Relaxed structures: I4/mmm ZrH2(101) on I-42d AgAlTe2(110)

11 cells of ZrH2(101) on 2 of AgAlTe2(110), with [31-3] along [1-10]; the film is strained by +3.5% and −4.7% in the plane and +0.7% along its normal. The learned potential PET-MAD placed the film on the substrate, for up to three pairs of terminations. DFT then relaxed up to 6 Å on each side of the interface, with the rest of the substrate held and the rest of the film rigid, and the same atoms of each slab alone.

The interface (18 Ag, 18 Al, 88 H, 36 Te and 44 Zr atoms), relaxed in r2SCAN+rVV10:
204
Lattice="5.355 7.1874 0 -9.6467 7.1874 0 0 0 44.8" pbc="T T F"
Te 0.201 2.845 7.222
Te -1.945 10.032 7.222
Te -4.881 6.291 7.869
Te 2.62 6.29 7.869
Ag -0.341 0.499 8.49
Al 2.142 3.804 8.483
Ag -2.487 7.686 8.49
Al -0.003 10.992 8.483
Ag -0.656 3.458 9.771
Ag -2.802 10.646 9.771
Te -3.523 2.705 9.959
Al -5.912 7.269 10.047
Al 1.588 7.269 10.047
Te -5.669 9.892 9.959
Te -8.35 6.293 10.194
Te -0.849 6.293 10.194
Te -4.636 6.362 12.183
Te 2.865 6.362 12.183
Al 0 0 12.274
Ag -4.823 3.594 12.274
Ag 2.677 3.594 12.274
Al -2.146 7.187 12.274
Te 0.079 2.622 12.364
Te -2.067 9.81 12.364
Te -0.994 6.216 14.423
Te -3.14 13.403 14.423
Al -1.073 3.594 14.514
Ag -5.896 7.187 14.514
Ag 1.605 7.187 14.514
Al -3.219 10.781 14.514
Te -3.563 2.768 14.605
Te -5.709 9.956 14.605
Te 0.187 2.768 16.664
Te -1.959 9.956 16.664
Ag 0 0 16.755
Al -4.823 3.594 16.755
Al 2.677 3.594 16.755
Te -4.745 6.216 16.846
Te 2.756 6.216 16.846
Ag -2.146 7.187 16.755
Te -5.818 9.81 18.905
Te 1.683 9.81 18.905
Ag -1.073 3.594 18.996
Al -5.896 7.187 18.996
Al 1.605 7.187 18.996
Ag -3.219 10.781 18.996
Te -8.386 6.362 19.087
Te -0.886 6.362 19.087
Ag 2.537 3.684 21.127
Te -4.598 6.305 21.122
Al -0.003 0.012 21.233
Te 2.836 6.422 21.212
Al -2.137 7.193 21.226
Te -0.009 2.626 21.322
Te -1.962 9.804 21.274
Ag -4.665 3.523 21.376
Al -3.313 10.736 23.291
Te -3.058 13.365 23.323
Te -1.015 6.204 23.377
Te -5.748 9.872 23.356
Al -1.178 3.584 23.475
Ag -5.75 7.084 23.553
Ag 1.587 7.163 23.648
Te -3.65 2.742 23.854
Te 0.268 2.658 25.426
Te -2.168 10.419 25.621
Ag -4.204 14.203 25.678
Te -4.152 6.494 25.819
Al -6.748 10.219 25.756
Ag -0.829 7.394 25.948
Al -4.87 3.867 25.995
Te 2.739 5.992 26
H -0.46 5.283 27.516
H -3.665 13.865 27.549
H -1.612 2.013 27.649
H 0.723 8.609 27.595
H -4.733 10.657 27.569
H -5.935 7.353 27.777
H -2.58 8.045 27.796
H 1.649 2.759 27.873
H -3.62 4.678 27.914
H -1.389 11.327 27.954
Zr -4.451 8.672 28.235
Zr -3.236 11.908 28.246
Zr -0.209 3.399 28.326
Zr -2.219 6.048 28.259
Zr 0.934 6.652 28.279
Zr -1.076 9.32 28.253
Zr -6.526 11.26 28.336
Zr -3.33 2.763 28.434
Zr -5.407 5.484 28.435
Zr 4.12 7.275 28.374
Zr -7.673 7.99 28.456
H 2.72 5.987 28.903
H 1.22 4.718 29.022
H -2.962 10.002 28.983
H -5.041 12.569 28.985
H 0.134 1.486 29.063
H -1.943 4.167 29.078
H -7.286 6.095 29.085
H -4.01 6.84 29.072
H -0.829 7.415 29.056
H 2.333 8.03 29.075
H -6.223 9.359 29.092
H 0.24 10.707 29.143
H -0.193 3.555 30.443
H -2.303 6.208 30.378
H 0.905 6.814 30.402
H -4.452 8.802 30.359
H -1.227 9.456 30.383
H -3.369 12.045 30.384
H -3.392 2.93 30.468
H 3.037 4.196 30.462
H -5.521 5.539 30.496
H 4.089 7.451 30.456
H -7.696 8.142 30.475
Zr -0.902 7.548 31.138
Zr -3.041 10.142 31.111
Zr 0.127 1.646 31.177
Zr -1.991 4.298 31.166
Zr 1.218 4.896 31.168
Zr -7.349 6.211 31.181
Zr -4.11 6.907 31.15
Zr 2.287 8.185 31.18
Zr -6.254 9.483 31.18
Zr 0.158 10.805 31.191
Zr -5.179 12.725 31.163
H 2.633 6.267 31.842
H -1.675 2.386 31.874
H 1.553 3.003 31.867
H -3.8 5.008 31.876
H -0.585 5.652 31.864
H -9.167 6.932 31.873
H -5.939 7.588 31.875
H -2.712 8.264 31.854
H 0.483 8.907 31.876
H -4.851 10.84 31.86
H -1.666 11.503 31.866
H 0.067 1.909 33.243
H -2.077 4.523 33.243
H 1.137 5.176 33.243
H -7.436 6.483 33.243
H -4.221 7.137 33.243
H -1.007 7.79 33.243
H 2.208 8.443 33.243
H -6.365 9.75 33.243
H -3.151 10.403 33.243
H 0.064 11.057 33.243
H -5.295 13.017 33.243
Zr -1.73 2.612 33.948
Zr 1.484 3.265 33.948
Zr -3.874 5.225 33.948
Zr -0.66 5.879 33.948
Zr 2.554 6.532 33.948
Zr -9.233 7.186 33.948
Zr -6.019 7.839 33.948
Zr -2.804 8.492 33.948
Zr 0.41 9.146 33.948
Zr -4.948 11.106 33.948
Zr -1.734 11.759 33.948
H -3.541 3.338 34.715
H -0.326 3.991 34.715
H 2.888 4.645 34.715
H -5.685 5.952 34.715
H -2.47 6.605 34.715
H 0.744 7.258 34.715
H 3.958 7.912 34.715
H -7.829 8.565 34.715
H -4.615 9.219 34.715
H -1.4 9.872 34.715
H -3.544 12.486 34.715
H -1.771 2.928 36.07
H 1.443 3.582 36.07
H -3.915 5.542 36.07
H -0.701 6.195 36.07
H 2.513 6.849 36.07
H -9.274 7.502 36.07
H -6.059 8.155 36.07
H -2.845 8.809 36.07
H 0.369 9.462 36.07
H -4.989 11.422 36.07
H -1.775 12.076 36.07
Zr -3.585 3.65 36.743
Zr -0.371 4.303 36.743
Zr 2.843 4.956 36.743
Zr -5.729 6.263 36.743
Zr -2.515 6.917 36.743
Zr 0.699 7.57 36.743
Zr 3.914 8.223 36.743
Zr -7.874 8.877 36.743
Zr -4.659 9.53 36.743
Zr -1.445 10.184 36.743
Zr -3.589 12.797 36.743
H -0.024 2.369 37.596
H -5.383 4.329 37.596
H -2.168 4.982 37.596
H 1.046 5.635 37.596
H 4.26 6.289 37.596
H -7.527 6.942 37.596
H -4.313 7.596 37.596
H -1.098 8.249 37.596
H 2.116 8.902 37.596
H -6.457 10.209 37.596
H -3.242 10.863 37.596

The strained slab of I4/mmm ZrH2(101) alone (88 H and 44 Zr atoms), relaxed in r2SCAN+rVV10:
132
Lattice="5.355 7.1874 0 -9.6467 7.1874 0 0 0 24" pbc="T T F"
H -1.464 1.876 6.957
H 1.75 2.53 6.957
H -3.608 4.49 6.957
H -0.394 5.143 6.957
H 2.821 5.796 6.957
H -5.752 7.103 6.957
H -2.538 7.757 6.957
H 0.676 8.41 6.957
H -4.682 10.37 6.957
H -1.468 11.024 6.957
H -3.612 13.637 6.957
Zr -3.265 2.552 7.818
Zr -0.05 3.205 7.818
Zr -5.409 5.165 7.818
Zr -2.194 5.819 7.818
Zr 1.02 6.472 7.818
Zr 4.234 7.125 7.818
Zr -7.553 7.779 7.818
Zr -4.338 8.432 7.818
Zr -1.124 9.086 7.818
Zr -6.483 11.046 7.818
Zr -3.268 11.699 7.818
H 0.278 1.303 8.484
H -1.866 3.917 8.484
H 1.348 4.57 8.484
H -7.225 5.877 8.484
H -4.01 6.53 8.484
H -0.796 7.184 8.484
H 2.418 7.837 8.484
H -6.155 9.144 8.484
H -2.94 9.797 8.484
H 0.274 10.451 8.484
H -5.084 12.411 8.484
H -3.333 2.77 9.843
H -0.118 3.423 9.843
H -5.477 5.384 9.843
H -2.262 6.037 9.843
H 0.952 6.69 9.843
H 4.166 7.344 9.843
H -7.621 7.997 9.843
H -4.407 8.651 9.843
H -1.192 9.304 9.843
H -6.551 11.264 9.843
H -3.336 11.918 9.843
Zr 0.208 1.534 10.613
Zr -1.936 4.148 10.613
Zr 1.278 4.801 10.613
Zr -7.294 6.108 10.613
Zr -4.08 6.761 10.613
Zr -0.866 7.415 10.613
Zr 2.349 8.068 10.613
Zr -6.224 9.375 10.613
Zr -3.01 10.028 10.613
Zr 0.205 10.682 10.613
Zr -5.154 12.642 10.613
H -1.605 2.249 11.31
H 1.61 2.902 11.31
H -3.749 4.862 11.31
H -0.534 5.516 11.31
H 2.68 6.169 11.31
H -9.107 6.822 11.31
H -5.893 7.476 11.31
H -2.679 8.129 11.31
H 0.536 8.783 11.31
H -4.823 10.743 11.31
H -1.608 11.396 11.31
H 0.12 1.831 12.676
H -2.024 4.444 12.676
H 1.19 5.098 12.676
H -7.383 6.405 12.676
H -4.168 7.058 12.676
H -0.954 7.711 12.676
H 2.26 8.365 12.676
H -6.313 9.672 12.676
H -3.098 10.325 12.676
H 0.116 10.978 12.676
H -5.242 12.938 12.676
Zr -1.678 2.533 13.381
Zr 1.537 3.187 13.381
Zr -3.822 5.147 13.381
Zr -0.607 5.8 13.381
Zr 2.607 6.454 13.381
Zr -9.18 7.107 13.381
Zr -5.966 7.76 13.381
Zr -2.752 8.414 13.381
Zr 0.463 9.067 13.381
Zr -4.896 11.027 13.381
Zr -1.681 11.681 13.381
H -3.488 3.259 14.148
H -0.274 3.913 14.148
H 2.941 4.566 14.148
H -5.632 5.873 14.148
H -2.418 6.526 14.148
H 0.796 7.18 14.148
H 4.011 7.833 14.148
H -7.776 8.487 14.148
H -4.562 9.14 14.148
H -1.348 9.793 14.148
H -3.492 12.407 14.148
H -1.719 2.85 15.503
H 1.496 3.503 15.503
H -3.863 5.463 15.503
H -0.648 6.117 15.503
H 2.566 6.77 15.503
H -9.221 7.424 15.503
H -6.007 8.077 15.503
H -2.792 8.73 15.503
H 0.422 9.384 15.503
H -4.937 11.344 15.503
H -1.722 11.997 15.503
Zr -3.533 3.571 16.176
Zr -0.318 4.225 16.176
Zr 2.896 4.878 16.176
Zr -5.677 6.185 16.176
Zr -2.462 6.838 16.176
Zr 0.752 7.492 16.176
Zr 3.966 8.145 16.176
Zr -7.821 8.798 16.176
Zr -4.607 9.452 16.176
Zr -1.392 10.105 16.176
Zr -3.536 12.719 16.176
H 0.028 2.29 17.029
H -5.33 4.25 17.029
H -2.116 4.904 17.029
H 1.098 5.557 17.029
H 4.313 6.21 17.029
H -7.474 6.864 17.029
H -4.26 7.517 17.029
H -1.046 8.171 17.029
H 2.169 8.824 17.029
H -6.404 10.131 17.029
H -3.19 10.784 17.029
